Relaxed crystal structures

Fe9Ge (C2), relaxed in r2SCAN:
{"group": "C2", "cell": {"a": 13.245, "b": 4.552, "c": 4.475, "beta": 115.12}, "sites": [["Ge", "2a", 0, 0, 0], ["Fe", "4c", 0.2012, -0.0026, 0.4024], ["Fe", "4c", 0.3982, -0.0004, 0.7983], ["Fe", "4c", 0.1016, 0.2506, 0.7034], ["Fe", "4c", 0.2979, 0.2431, 0.102], ["Fe", "2b", 0, 0.7401, 0.5]]}
